Relaxed structures from a DFT study of Ruddlesden-Popper Sr4Ti3O10 with 1 Zr for Ti in 2 formula units; stress-free

They can include metastable forms, forms that only their symmetry keeps from distorting, and reference structures, such as a clean host or a free molecule. Many lattices were held, and may come from another functional. Learned potentials proposed many of the starting structures, and made any amorphous part.

A crystal, started in the Ruddlesden–Popper n = 3 structure (20 O, 8 Sr, 5 Ti and 1 Zr atoms), loosely relaxed in PBEsol with the lattice free:
34
Lattice="3.9107 3.9108 -0.0006 3.9117 -3.9118 -0.0015 -1.9516 -1.957 -14.1867" pbc="T T T"
O 2.156 -3.936 -14.163
O 0.072 -2.108 -14.158
Ti -1.922 -1.937 -14.126
O 3.985 -1.85 -14.142
O 1.897 -0.024 -14.137
O 2.025 -1.993 -12.208
Sr 0.041 0.01 -12.239
Sr 3.948 0.005 -12.236
O 2.039 1.939 -12.206
O 2.003 -3.934 -10.26
O 0.065 -1.959 -10.262
Ti 1.998 -1.953 -10.259
O 3.983 -1.987 -10.272
O 2.04 -0.017 -10.274
Ti 2 1.96 -10.224
Sr 0.055 -0.003 -8.52
Sr 3.961 -0.006 -8.502
O 2.031 -1.974 -8.304
O 2.026 1.928 -8.293
O 0.066 -0.003 -6.062
O 3.963 -0.022 -5.966
Sr 2.022 -1.966 -5.864
Sr 2.015 1.939 -5.854
Zr 0.058 -0.011 -3.968
Ti 3.969 -0.01 -4.018
O 4.336 1.877 -3.952
O 3.605 -1.903 -3.927
O 5.861 -0.378 -3.945
O 2.081 0.354 -3.928
Sr 1.997 -1.958 -1.868
O 0.06 -0.038 -1.891
O 3.987 -0.007 -1.928
Sr 2 1.961 -1.866
Ti 3.936 0.015 -0.014

A crystal, started in the Ruddlesden–Popper n = 3 structure (Sr8Ti5ZrO20), relaxed in PBEsol with the lattice free:
{"group": "C2/m", "cell": {"a": 5.526, "b": 28.33, "c": 5.527, "beta": 90.0}, "sites": [["O", "4g", 0, 0.2901, 0], ["O", "4g", 0, 0.4292, 0], ["O", "4h", 0, 0.073, 0.5], ["O", "4h", 0, 0.2106, 0.5], ["O", "4i", 0.1878, 0.5, 0.7045], ["O", "4i", 0.2045, 0, 0.8122], ["O", "8j", 0.2453, 0.1407, 0.2454], ["O", "8j", 0.2454, 0.3593, 0.2546], ["Sr", "4g", 0, 0.0723, 0], ["Sr", "4g", 0, 0.2032, 0], ["Sr", "4h", 0, 0.2972, 0.5], ["Sr", "4h", 0, 0.4277, 0.5], ["Ti", "2b", 0, 0.5, 0], ["Ti", "4g", 0, 0.3589, 0], ["Ti", "4h", 0, 0.1425, 0.5], ["Zr", "2c", 0, 0, 0.5]]}

A crystal, started in the Ruddlesden–Popper n = 3 structure (Sr8Ti5ZrO20), relaxed in r2SCAN+rVV10 with the lattice free:
{"group": "C2/m", "cell": {"a": 5.535, "b": 28.414, "c": 5.535, "beta": 90.0}, "sites": [["O", "4g", 0, 0.2904, 0], ["O", "4g", 0, 0.4292, 0], ["O", "4h", 0, 0.0729, 0.5], ["O", "4h", 0, 0.2103, 0.5], ["O", "4i", 0.1898, 0.5, 0.7068], ["O", "4i", 0.2068, 0, 0.8102], ["O", "8j", 0.2463, 0.1406, 0.2463], ["O", "8j", 0.2463, 0.3595, 0.2537], ["Sr", "4g", 0, 0.0723, 0], ["Sr", "4g", 0, 0.2033, 0], ["Sr", "4h", 0, 0.2971, 0.5], ["Sr", "4h", 0, 0.4277, 0.5], ["Ti", "2b", 0, 0.5, 0], ["Ti", "4g", 0, 0.3591, 0], ["Ti", "4h", 0, 0.1423, 0.5], ["Zr", "2c", 0, 0, 0.5]]}

A crystal, started in the Ruddlesden–Popper n = 3 structure (Sr8Ti5ZrO20), relaxed in LDA with the lattice free:
{"group": "C2/m", "cell": {"a": 5.472, "b": 28.09, "c": 5.473, "beta": 90.0}, "sites": [["O", "4g", 0, 0.29, 0], ["O", "4g", 0, 0.4292, 0], ["O", "4h", 0, 0.0731, 0.5], ["O", "4h", 0, 0.2108, 0.5], ["O", "4i", 0.1845, 0.5, 0.7017], ["O", "4i", 0.2017, 0, 0.8155], ["O", "8j", 0.2449, 0.1407, 0.245], ["O", "8j", 0.245, 0.3593, 0.255], ["Sr", "4g", 0, 0.0726, 0], ["Sr", "4g", 0, 0.2033, 0], ["Sr", "4h", 0, 0.2971, 0.5], ["Sr", "4h", 0, 0.4275, 0.5], ["Ti", "2b", 0, 0.5, 0], ["Ti", "4g", 0, 0.3589, 0], ["Ti", "4h", 0, 0.1426, 0.5], ["Zr", "2c", 0, 0, 0.5]]}
